Relaxed structures from a DFT study of one Ti atom on free-standing monolayer 1H-MoS2 with two neighbouring empty S columns

They can include metastable forms and reference structures, such as a clean host or a free molecule. Learned potentials proposed many of the starting structures, and made any amorphous part.

A slab (Mo27S50Ti), relaxed in r2SCAN+rVV10:
78
Lattice="14.2758 8.2421 0 -14.2758 8.2421 0 0 0 17" pbc="T T F"
S -2.337 4.178 6.831
S 12.055 6.974 6.847
S 0.743 4.028 6.924
S -5.564 4.134 6.914
S 3.932 4.083 6.949
S 7.14 4.147 6.946
S 2.379 6.85 6.935
S -7.184 6.9 6.936
S -3.977 6.911 6.907
S -0.783 6.895 6.912
S 5.564 6.878 6.949
S 8.788 6.908 6.942
S -12.089 9.472 6.939
S 0.804 9.644 6.919
S 3.964 9.639 6.937
S 7.156 9.637 6.94
S 10.35 9.613 6.859
S -5.565 9.655 6.935
S -2.366 9.67 6.914
S -3.92 12.419 6.926
S 5.525 12.392 6.941
S -0.718 12.473 6.905
S 2.333 12.466 6.911
S -10.447 6.912 6.957
S -8.783 9.627 6.952
Mo -2.345 2.312 8.343
Mo -0.566 15.912 8.339
Mo -0.794 5.031 8.444
Mo -3.96 5.053 8.435
Mo 0.802 13.471 8.444
Mo 0.644 2.174 8.478
Mo 3.876 2.25 8.498
Mo 2.345 4.998 8.484
Mo 5.537 5.036 8.497
Mo -7.151 5.06 8.483
Mo 8.763 5.075 8.485
Mo -12.086 7.705 8.511
Mo -8.783 7.807 8.501
Mo -5.567 7.811 8.477
Mo -2.375 7.821 8.461
Mo 0.796 7.802 8.473
Mo 3.962 7.795 8.492
Mo 7.177 7.806 8.493
Mo 10.439 7.837 8.455
Mo 8.772 10.548 8.47
Mo -7.161 10.554 8.494
Mo -3.948 10.58 8.477
Mo -0.766 10.589 8.466
Mo 2.364 10.58 8.475
Mo 5.555 10.554 8.493
Mo 3.916 13.325 8.49
Mo -2.292 13.368 8.45
S 0.715 4.017 10.022
S -5.532 4.144 10.011
S -2.354 4.066 9.966
S 3.921 4.093 10.039
S 7.152 4.15 10.041
S -7.163 6.894 10.037
S -3.96 6.881 10.009
S -0.797 6.875 10.007
S 2.363 6.853 10.033
S 5.564 6.883 10.042
S 8.822 6.917 10.02
S -8.779 9.633 10.044
S -5.548 9.648 10.031
S 0.795 9.647 10.024
S 3.95 9.647 10.037
S 7.177 9.644 10.037
S 10.493 9.632 10.036
S -2.356 9.662 10.021
S -3.895 12.43 10.017
S 5.53 12.395 10.038
S -0.713 12.486 10.005
S 2.299 12.469 10.019
S -2.079 15.251 10.04
S 2.162 1.271 10.074
S -10.439 6.899 10.056
Ti -1.155 1.072 10.169

A slab (Mo27S50Ti, net moment 2 μB), relaxed in r2SCAN+rVV10:
78
Lattice="14.2758 8.2421 0 -14.2758 8.2421 0 0 0 17" pbc="T T F"
S -2.338 4.157 6.831
S -2.222 15.196 6.846
S 0.742 4.008 6.924
S -5.565 4.114 6.914
S 3.93 4.062 6.949
S 7.139 4.126 6.945
S 2.378 6.829 6.935
S -7.185 6.879 6.936
S -3.978 6.89 6.907
S -0.784 6.875 6.911
S 5.562 6.857 6.949
S 8.787 6.887 6.942
S -12.09 9.451 6.939
S -5.566 9.635 6.934
S -2.367 9.649 6.914
S 0.803 9.623 6.919
S 3.963 9.618 6.937
S 7.155 9.616 6.939
S 10.349 9.592 6.859
S -3.921 12.399 6.926
S 2.332 12.446 6.911
S 5.524 12.371 6.941
S -0.719 12.453 6.905
S -10.448 6.891 6.957
S -8.784 9.607 6.952
Mo -2.345 2.291 8.342
Mo -0.568 15.892 8.338
Mo -3.961 5.032 8.435
Mo -0.795 5.01 8.444
Mo -2.293 13.347 8.45
Mo 0.801 13.45 8.444
Mo 0.643 2.153 8.477
Mo -7.152 5.039 8.483
Mo 2.344 4.977 8.484
Mo 5.536 5.015 8.497
Mo -12.087 7.684 8.51
Mo -8.784 7.786 8.501
Mo -5.568 7.791 8.477
Mo -2.376 7.8 8.46
Mo 0.795 7.781 8.473
Mo 3.961 7.774 8.491
Mo 7.176 7.785 8.493
Mo 10.438 7.816 8.455
Mo -10.401 10.471 8.498
Mo -7.162 10.533 8.494
Mo 5.554 10.533 8.492
Mo 8.771 10.527 8.47
Mo -3.949 10.559 8.477
Mo -0.767 10.568 8.466
Mo 2.363 10.559 8.475
Mo -5.514 13.297 8.485
Mo 3.915 13.304 8.49
S -2.355 4.044 9.965
S 0.714 3.996 10.021
S -5.532 4.123 10.011
S 3.92 4.072 10.038
S 7.151 4.129 10.041
S 2.361 6.832 10.033
S -7.164 6.873 10.037
S -3.961 6.86 10.009
S -0.798 6.854 10.007
S 5.563 6.862 10.042
S 8.821 6.896 10.019
S -8.781 9.613 10.044
S -5.549 9.628 10.03
S -2.357 9.641 10.021
S 0.794 9.626 10.023
S 3.949 9.626 10.037
S 7.176 9.623 10.036
S 10.492 9.611 10.036
S -3.896 12.409 10.016
S 2.298 12.449 10.019
S 5.53 12.374 10.038
S -0.714 12.465 10.005
S -2.081 15.231 10.04
S 2.16 1.25 10.074
S -10.44 6.879 10.056
Ti -1.155 1.051 10.169

A slab (Mo27S50Ti, net moment 2 μB), relaxed in r2SCAN+rVV10:
78
Lattice="14.2758 8.2421 0 -14.2758 8.2421 0 0 0 17" pbc="T T F"
S 12.05 6.971 6.847
S 2.432 12.389 6.829
S 2.14 1.297 6.938
S -2.329 4.046 6.911
S -5.539 4.133 6.918
S 7.143 4.128 6.944
S -0.799 6.849 6.94
S 2.366 6.831 6.935
S -10.433 6.89 6.923
S -7.171 6.895 6.934
S -3.963 6.873 6.936
S 5.562 6.855 6.933
S 8.778 6.898 6.926
S -8.792 9.623 6.948
S -5.555 9.639 6.948
S -2.369 9.639 6.938
S 0.781 9.616 6.913
S 3.979 9.602 6.906
S 7.174 9.618 6.913
S 10.427 9.643 6.905
S -3.917 12.417 6.941
S -0.794 12.417 6.857
S 5.563 12.376 6.91
S 0.745 3.999 6.956
S 3.929 4.082 6.951
Mo 13.482 8.052 8.34
Mo 0.812 13.316 8.341
Mo -2.225 2.218 8.444
Mo 2.379 10.546 8.434
Mo 3.942 13.299 8.443
Mo 0.612 2.184 8.509
Mo 3.869 2.249 8.497
Mo -7.138 5.048 8.472
Mo -3.948 5.017 8.474
Mo -0.795 4.989 8.489
Mo 2.353 4.993 8.5
Mo 5.541 5.023 8.493
Mo 8.759 5.069 8.484
Mo -12.09 7.731 8.476
Mo -8.792 7.792 8.483
Mo -5.561 7.794 8.49
Mo -2.376 7.793 8.491
Mo 0.789 7.78 8.481
Mo 3.964 7.776 8.476
Mo 7.171 7.793 8.476
Mo 10.414 7.833 8.45
Mo -7.163 10.537 8.496
Mo 5.568 10.535 8.459
Mo 8.771 10.544 8.465
Mo -3.945 10.572 8.491
Mo -0.772 10.583 8.468
Mo -2.287 13.383 8.454
S -2.344 4.016 10.018
S -5.541 4.125 10.023
S 3.935 4.082 10.043
S 7.152 4.136 10.04
S -10.458 6.871 10.02
S -7.177 6.88 10.032
S -3.963 6.858 10.036
S -0.793 6.852 10.037
S 2.371 6.852 10.036
S 5.564 6.873 10.03
S 8.799 6.914 10.016
S 12.15 7.074 10.041
S -8.788 9.609 10.037
S -5.55 9.637 10.04
S 0.806 9.64 10.009
S 3.962 9.633 10.007
S 7.172 9.631 10.02
S 10.44 9.641 10.005
S -2.353 9.654 10.035
S -3.892 12.441 10.018
S 2.326 12.431 9.964
S 5.538 12.374 10.005
S -0.705 12.532 10.034
S 2.162 1.253 10.072
S 0.739 4.012 10.054
Ti 0.333 14.964 10.171

A slab (Mo27S50Ti), relaxed in r2SCAN+rVV10:
78
Lattice="14.2758 8.2421 0 -14.2758 8.2421 0 0 0 17" pbc="T T F"
S 0.749 3.996 6.813
S -5.53 4.141 6.849
S 3.988 4.088 6.781
S 2.383 6.838 6.823
S -10.413 6.866 6.81
S -7.143 6.895 6.84
S -3.94 6.866 6.849
S 5.579 6.873 6.825
S 8.786 6.905 6.841
S -8.713 9.633 6.789
S -5.502 9.644 6.845
S 0.8 9.624 6.839
S 3.982 9.624 6.827
S 7.168 9.634 6.836
S 10.386 9.642 6.842
S -7.086 12.381 6.833
S -0.747 12.447 6.844
S 2.44 12.422 6.782
S 5.567 12.388 6.845
S -2.33 4.035 6.852
S -0.783 6.826 6.855
S 12.095 7.037 6.86
S -12.008 9.491 6.853
S -2.334 9.636 6.859
S -3.864 12.44 6.871
Mo -10.318 10.509 8.308
Mo -2.301 2.174 8.407
Mo 0.772 2.165 8.377
Mo -3.936 5.025 8.401
Mo -0.768 4.965 8.405
Mo 2.387 4.967 8.352
Mo 5.567 5.029 8.37
Mo -7.128 5.061 8.396
Mo 8.779 5.076 8.395
Mo -12.042 7.677 8.377
Mo -8.769 7.82 8.365
Mo -5.534 7.801 8.396
Mo -2.354 7.781 8.407
Mo 0.81 7.763 8.386
Mo 3.977 7.775 8.374
Mo 7.168 7.797 8.388
Mo 10.37 7.825 8.407
Mo -7.118 10.545 8.38
Mo 5.569 10.543 8.389
Mo -3.913 10.575 8.406
Mo -0.749 10.561 8.41
Mo 2.392 10.551 8.374
Mo 8.75 10.554 8.4
Mo 0.855 13.318 8.352
Mo 3.967 13.313 8.394
Mo -2.271 13.381 8.433
Mo 13.345 8.227 8.459
S -2.329 4.018 9.949
S 0.834 3.97 9.923
S 3.953 4.054 9.889
S 7.166 4.137 9.928
S -0.764 6.829 9.946
S 2.397 6.812 9.916
S -10.425 6.95 9.927
S -7.166 6.912 9.933
S 5.563 6.861 9.926
S 8.757 6.901 9.948
S -8.773 9.635 9.898
S -5.526 9.643 9.943
S 0.83 9.607 9.935
S 3.971 9.618 9.93
S 7.158 9.629 9.949
S 2.373 12.422 9.938
S 5.561 12.385 9.945
S -5.536 4.144 9.952
S -3.948 6.865 9.955
S -2.339 9.631 9.957
S 10.377 9.644 9.968
S -3.894 12.428 9.954
S -0.703 12.461 10.005
S 12.009 7.041 10.073
S 0.874 0.529 10.171
Ti 0.1 14.837 10.219

A slab (Mo27S50Ti, net moment 2 μB), relaxed in r2SCAN+rVV10:
78
Lattice="14.2758 8.2421 0 -14.2758 8.2421 0 0 0 17" pbc="T T F"
S 0.734 3.965 6.843
S -5.532 4.115 6.817
S 3.97 4.06 6.797
S -2.306 4.152 6.759
S -10.422 6.838 6.788
S -0.757 6.85 6.827
S 2.401 6.802 6.831
S -7.152 6.879 6.802
S -3.942 6.891 6.802
S 5.597 6.853 6.836
S 12.059 6.971 6.809
S -8.75 9.623 6.779
S -5.522 9.642 6.809
S -2.326 9.643 6.814
S 0.835 9.6 6.825
S 3.999 9.592 6.83
S 7.19 9.618 6.845
S 10.389 9.625 6.831
S 5.567 12.349 6.826
S -7.089 12.378 6.827
S -3.859 12.411 6.834
S -0.651 12.443 6.812
S 2.397 12.397 6.802
S 8.82 6.9 6.856
S -12.135 9.438 6.945
Mo -2.335 2.353 8.348
Mo -3.942 5.052 8.349
Mo -8.772 7.801 8.338
Mo -10.354 10.473 8.31
Ti -0.563 15.946 8.324
Mo 0.583 2.155 8.433
Mo 2.378 4.936 8.37
Mo -7.129 5.045 8.364
Mo -0.775 5.002 8.383
Mo 5.57 5.007 8.376
Mo -12.058 7.567 8.368
Mo 3.993 7.749 8.384
Mo -5.543 7.8 8.354
Mo -2.348 7.797 8.365
Mo 0.826 7.756 8.375
Mo 7.194 7.781 8.397
Mo 10.415 7.831 8.417
Mo -7.13 10.532 8.36
Mo 2.412 10.522 8.377
Mo 5.582 10.522 8.391
Mo -3.914 10.557 8.368
Mo -0.73 10.553 8.373
Mo 8.773 10.551 8.399
Mo -5.477 13.3 8.384
Mo -2.222 13.339 8.366
Mo 3.98 13.283 8.38
Mo 0.911 13.382 8.353
S 0.783 3.957 9.94
S 3.951 4.017 9.896
S -2.359 4.116 9.927
S -5.53 4.159 9.919
S 2.4 6.792 9.922
S 5.584 6.837 9.935
S -10.407 6.915 9.91
S -7.162 6.901 9.896
S -3.952 6.886 9.909
S -0.768 6.859 9.925
S 8.8 6.879 9.945
S -8.787 9.61 9.881
S -5.531 9.631 9.909
S -2.331 9.637 9.921
S 0.831 9.6 9.925
S 3.987 9.594 9.937
S 7.179 9.62 9.947
S -7.095 12.357 9.919
S -3.855 12.398 9.913
S -0.652 12.436 9.913
S 2.385 12.406 9.92
S 5.574 12.37 9.936
S 10.415 9.637 10.015
S -2.22 15.172 10.022
Mo -1.339 0.873 10.102
S -13.328 8.702 10.241

A slab (Mo27S50Ti, net moment 2 μB), relaxed in r2SCAN+rVV10:
78
Lattice="14.2758 8.2421 0 -14.2758 8.2421 0 0 0 17" pbc="T T F"
S -2.371 15.111 6.761
S -2.341 4.126 6.901
S 0.733 4.091 6.876
S 2.405 6.843 6.938
S -0.794 6.881 6.925
S -2.38 9.623 6.925
S 0.827 9.603 6.924
S -3.942 12.355 6.93
S -0.685 12.397 6.878
S 2.387 12.396 6.925
S 3.947 4.02 6.974
S -5.551 4.098 6.988
S 5.588 6.838 6.987
S -10.457 6.866 7.012
S -7.203 6.864 7
S -3.995 6.871 6.954
S 8.784 6.887 6.987
S -12.134 9.416 6.991
S -8.818 9.595 7.013
S -5.594 9.61 6.976
S 4.008 9.603 6.966
S 7.201 9.608 7.001
S 10.442 9.636 6.968
S -7.136 12.344 6.987
S 5.553 12.353 6.995
Ti -0.578 15.8 8.074
Mo 0.624 2.267 8.436
Mo -2.266 13.29 8.407
Mo 0.853 13.362 8.441
Mo 3.829 2.21 8.536
Mo -2.229 2.333 8.502
Mo -7.145 5.026 8.548
Mo -3.955 5.033 8.501
Mo -0.796 5.035 8.469
Mo 2.364 4.989 8.474
Mo 5.542 4.995 8.535
Mo -12.135 7.595 8.549
Mo -5.581 7.78 8.529
Mo -2.382 7.794 8.487
Mo 0.806 7.773 8.479
Mo 3.983 7.761 8.516
Mo 7.19 7.77 8.544
Mo 10.448 7.807 8.495
Mo -7.177 10.518 8.546
Mo -3.956 10.536 8.496
Mo -0.758 10.536 8.462
Mo 2.391 10.524 8.495
Mo 5.582 10.514 8.543
Mo -5.504 13.28 8.514
Mo 3.932 13.273 8.537
Mo -8.811 7.777 8.56
Mo 8.808 10.518 8.55
Mo -0.791 0.789 9.943
S 0.758 4.042 10.003
S 2.372 6.826 10.041
S -0.788 6.871 10.03
S -2.35 9.635 10.034
S 0.801 9.605 10.031
S -3.863 12.394 10.018
S -0.698 12.423 9.992
S -2.046 15.17 9.95
S -5.518 4.116 10.082
S -2.338 4.106 10.052
S 3.9 4.058 10.055
S 5.569 6.841 10.079
S -10.476 6.851 10.106
S -7.179 6.869 10.097
S -3.959 6.87 10.057
S 8.841 6.874 10.059
S -8.826 9.608 10.09
S -5.551 9.622 10.073
S 3.966 9.6 10.072
S 7.2 9.603 10.098
S 10.531 9.587 10.111
S 5.541 12.35 10.095
S -7.117 12.361 10.081
S 2.318 12.398 10.052
S 1.779 1.071 10.239

A slab (Mo27S50Ti, net moment 2 μB), relaxed in r2SCAN+rVV10:
78
Lattice="14.2758 8.2421 0 -14.2758 8.2421 0 0 0 17" pbc="T T F"
S 3.941 4.116 6.744
S -8.732 9.623 6.735
S 2.124 1.297 6.771
S 0.713 4.003 6.83
S -2.345 4.057 6.84
S 7.179 4.145 6.779
S -5.552 4.153 6.829
S 2.355 6.847 6.837
S -7.163 6.893 6.825
S -3.942 6.873 6.845
S 5.563 6.887 6.79
S 8.811 6.908 6.792
S -5.508 9.644 6.817
S 7.147 9.648 6.806
S 10.411 9.655 6.792
S -2.043 15.268 6.837
Ti 1.341 15.256 6.825
S -0.789 6.835 6.883
S -10.497 6.893 6.881
S -2.333 9.643 6.88
S 0.787 9.632 6.905
S 3.943 9.637 6.853
S -3.849 12.435 6.858
S 2.327 12.443 6.901
S 5.501 12.402 6.867
S -0.693 12.45 6.938
Mo -10.35 10.472 8.225
Mo 5.559 5.029 8.313
Mo 8.772 5.077 8.345
Mo 7.175 7.8 8.34
Mo 10.429 7.842 8.343
Mo -7.145 10.549 8.326
Mo 0.575 2.142 8.376
Mo -2.298 2.238 8.38
Mo -3.957 5.028 8.395
Mo -0.792 4.958 8.419
Mo 2.363 4.964 8.35
Mo -7.152 5.065 8.384
Mo -8.778 7.825 8.36
Mo -5.551 7.806 8.375
Mo -2.372 7.784 8.421
Mo 0.798 7.762 8.425
Mo 3.971 7.767 8.372
Mo 5.558 10.542 8.39
Mo -3.936 10.573 8.398
Mo 8.747 10.552 8.361
Mo -2.267 13.389 8.439
Mo 13.487 8.237 8.483
Mo 2.383 10.543 8.452
Mo -0.781 10.561 8.477
Mo 3.915 13.29 8.465
Mo 0.83 13.274 8.558
Mo -11.857 8.154 8.692
S 3.949 4.011 9.835
S 0.815 3.922 9.929
S -5.558 4.13 9.929
S 7.15 4.142 9.873
S 2.401 6.795 9.93
S 5.583 6.845 9.891
S -7.168 6.918 9.917
S -3.98 6.868 9.95
S 8.795 6.915 9.881
S 7.17 9.613 9.915
S 10.388 9.636 9.911
S -8.807 9.65 9.873
S -5.571 9.653 9.916
S -3.929 12.44 9.932
S -2.356 4.032 9.962
S -0.788 6.821 9.969
S -10.322 6.937 10.036
S 12.049 7.062 9.969
S -2.396 9.624 9.983
S 0.806 9.594 9.997
S 3.994 9.583 9.952
S 5.563 12.372 9.958
S -0.808 12.413 10.062
S 2.412 12.355 10.059
S -13.486 8.617 10.265

A slab (Mo27S50Ti, net moment 2 μB), relaxed in r2SCAN+rVV10:
78
Lattice="14.2758 8.2421 0 -14.2758 8.2421 0 0 0 17" pbc="T T F"
Ti 0.332 14.96 6.83
S 2.161 1.249 6.926
S 0.737 4.008 6.943
S -2.346 4.012 6.979
S -5.543 4.12 6.975
S 3.934 4.077 6.955
S 7.151 4.132 6.958
S -0.795 6.848 6.961
S 2.37 6.847 6.962
S -10.459 6.865 6.978
S -7.178 6.875 6.966
S -3.965 6.853 6.962
S 5.563 6.868 6.969
S 8.799 6.91 6.983
S 12.15 7.071 6.959
S -8.789 9.604 6.961
S -5.551 9.632 6.958
S -2.354 9.65 6.963
S 0.804 9.635 6.989
S 3.961 9.628 6.991
S 7.171 9.626 6.978
S 10.438 9.637 6.993
S -3.893 12.437 6.98
S 2.325 12.427 7.035
S 5.537 12.369 6.993
S -0.706 12.528 6.964
Mo 0.611 2.179 8.489
Mo 3.868 2.244 8.501
Mo -7.14 5.044 8.526
Mo -3.95 5.013 8.524
Mo -0.797 4.984 8.509
Mo 2.351 4.988 8.498
Mo 5.54 5.019 8.505
Mo 8.758 5.065 8.514
Mo -12.09 7.726 8.522
Mo -8.794 7.787 8.515
Mo -5.563 7.789 8.508
Mo -2.377 7.789 8.507
Mo 0.788 7.775 8.517
Mo 3.963 7.771 8.522
Mo 7.17 7.789 8.522
Mo 10.413 7.829 8.549
Mo -7.164 10.533 8.502
Mo 5.567 10.53 8.539
Mo 8.769 10.54 8.533
Mo -3.946 10.568 8.506
Mo -0.773 10.578 8.53
Mo -2.288 13.378 8.545
Mo -2.227 2.214 8.555
Mo 2.378 10.541 8.564
Mo 3.941 13.294 8.556
Mo 13.481 8.049 8.661
Mo 0.811 13.312 8.659
S 0.744 3.995 10.042
S 3.928 4.077 10.047
S 2.139 1.292 10.061
S -2.331 4.043 10.087
S -5.54 4.129 10.08
S 7.142 4.123 10.054
S -0.801 6.844 10.058
S 2.365 6.826 10.063
S -10.434 6.885 10.076
S -7.172 6.891 10.064
S -3.965 6.869 10.062
S 5.561 6.85 10.065
S 8.777 6.893 10.073
S -8.793 9.619 10.05
S -5.556 9.634 10.05
S -2.371 9.634 10.06
S 0.78 9.611 10.086
S 3.978 9.597 10.092
S 7.173 9.614 10.085
S 10.425 9.639 10.093
S -3.917 12.412 10.057
S -0.795 12.412 10.141
S 5.562 12.371 10.089
S 12.048 6.966 10.153
S 2.431 12.384 10.17

A slab (Mo27S50Ti, net moment 2 μB), relaxed in r2SCAN+rVV10:
78
Lattice="14.2758 8.2421 0 -14.2758 8.2421 0 0 0 17" pbc="T T F"
S -10.426 6.869 6.849
Ti 0.376 14.867 6.826
S 2.176 1.264 6.937
S -2.342 4.084 6.884
S 0.748 4.054 6.865
S 3.978 4.097 6.865
S -5.533 4.152 6.887
S 7.194 4.156 6.912
S 2.388 6.843 6.91
S -7.161 6.909 6.886
S -3.953 6.896 6.897
S -0.784 6.865 6.913
S 5.589 6.871 6.905
S 8.827 6.914 6.917
S -8.739 9.646 6.863
S 0.815 9.626 6.941
S 3.979 9.613 6.915
S 7.176 9.63 6.892
S -5.513 9.672 6.907
S -2.34 9.661 6.925
S 10.41 9.661 6.893
S 2.36 12.388 6.93
S 5.559 12.372 6.896
S -0.714 12.486 6.929
S 12.244 7.114 6.968
S -3.835 12.474 6.961
Mo 0.576 2.204 8.411
Mo 3.927 2.279 8.378
Mo 2.382 4.97 8.432
Mo -7.132 5.066 8.433
Mo -3.95 5.052 8.443
Mo -12.133 7.611 8.396
Mo -8.796 7.823 8.414
Mo -5.552 7.819 8.444
Mo -7.13 10.555 8.448
Mo 8.761 10.565 8.444
Mo -2.299 2.26 8.454
Mo -0.783 5.001 8.451
Mo 5.569 5.031 8.452
Mo 8.795 5.092 8.474
Mo -2.368 7.803 8.463
Mo 0.805 7.771 8.467
Mo 3.989 7.769 8.46
Mo 7.193 7.803 8.452
Mo 10.429 7.853 8.476
Mo 2.412 10.527 8.496
Mo 5.582 10.535 8.454
Mo -3.917 10.593 8.474
Mo -0.756 10.566 8.493
Mo 3.967 13.297 8.453
Mo -2.23 13.412 8.531
Mo 0.878 13.234 8.578
Mo 13.444 8.347 8.694
S 0.775 3.968 9.982
S -2.346 4.071 10.006
S 3.944 4.056 9.971
S 7.173 4.142 10.002
S -5.542 4.157 9.993
S -0.786 6.846 10.01
S 2.394 6.812 10
S -10.453 6.895 9.966
S -7.187 6.917 9.974
S -3.969 6.884 10.004
S 5.591 6.864 10.003
S 8.801 6.929 10.012
S -8.797 9.633 9.957
S -2.355 9.639 10.028
S 0.816 9.605 10.035
S 4.009 9.597 10.023
S 7.183 9.635 10.006
S -5.537 9.652 10.003
S 10.394 9.669 10.017
S -3.878 12.446 10.029
S 5.578 12.387 9.994
S 12.04 7.062 10.14
S -0.738 12.409 10.103
S 2.5 12.369 10.108
S -13.243 8.823 10.174

A slab (Mo27S50Ti, net moment 2 μB), relaxed in r2SCAN+rVV10:
78
Lattice="14.2758 8.2421 0 -14.2758 8.2421 0 0 0 17" pbc="T T F"
S 11.996 6.941 6.8
S 0.68 4.025 6.92
S -10.394 6.801 6.946
S 3.898 3.998 6.962
S -5.529 4.114 6.971
S -2.349 4.07 6.972
S 2.368 6.806 6.955
S 5.568 6.819 6.96
S -7.166 6.868 6.97
S -3.966 6.873 6.967
S -0.805 6.873 6.961
S 8.816 6.897 6.972
S -12.335 9.332 7.007
S -8.831 9.584 6.971
S -5.561 9.634 6.966
S 0.811 9.616 6.957
S 3.984 9.582 6.96
S 7.196 9.591 6.961
S -2.353 9.659 6.955
S 10.467 9.665 6.995
S -7.131 12.349 6.96
S 5.584 12.322 6.964
S -3.878 12.42 6.968
S 2.4 12.382 6.952
S -0.66 12.487 6.959
Ti -0.097 16.042 7.183
Mo 2.323 4.943 8.496
Mo -7.127 5.023 8.52
Mo -3.952 5.034 8.526
Mo -0.811 5.037 8.529
Mo 5.524 4.973 8.503
Mo 3.971 7.736 8.505
Mo -8.794 7.758 8.518
Mo -5.562 7.793 8.516
Mo -2.376 7.815 8.514
Mo 0.795 7.771 8.507
Mo 7.183 7.758 8.509
Mo 10.446 7.839 8.52
Mo -10.482 10.402 8.479
Mo -7.183 10.516 8.509
Mo 2.398 10.519 8.515
Mo 5.59 10.488 8.516
Mo 8.781 10.53 8.523
Mo -3.938 10.572 8.506
Mo -0.746 10.58 8.501
Mo 3.993 13.23 8.529
Mo -5.504 13.294 8.503
Mo -2.245 13.389 8.493
Mo 0.973 13.4 8.523
Mo -2.199 2.331 8.568
Mo 0.458 2.321 8.572
Mo -11.976 7.424 8.592
Mo 13.974 8.144 9.444
S 3.885 3.988 10.022
S 2.373 6.802 10.047
S 5.564 6.814 10.05
S 8.81 6.887 10.046
S -8.853 9.595 10.035
S -7.131 12.353 10.05
S -3.872 12.429 10.034
S -0.675 12.476 10.041
S -5.534 4.114 10.077
S -2.353 4.097 10.11
S 0.72 4.062 10.115
S -10.351 6.783 10.144
S -7.161 6.874 10.065
S -3.964 6.886 10.07
S -0.799 6.892 10.072
S 12.027 6.96 10.127
S -5.559 9.642 10.054
S 0.804 9.616 10.057
S 3.983 9.572 10.063
S 7.19 9.581 10.071
S 10.434 9.639 10.073
S -2.35 9.67 10.059
S 5.591 12.311 10.078
S 2.396 12.375 10.101
S -12.56 9.195 10.2
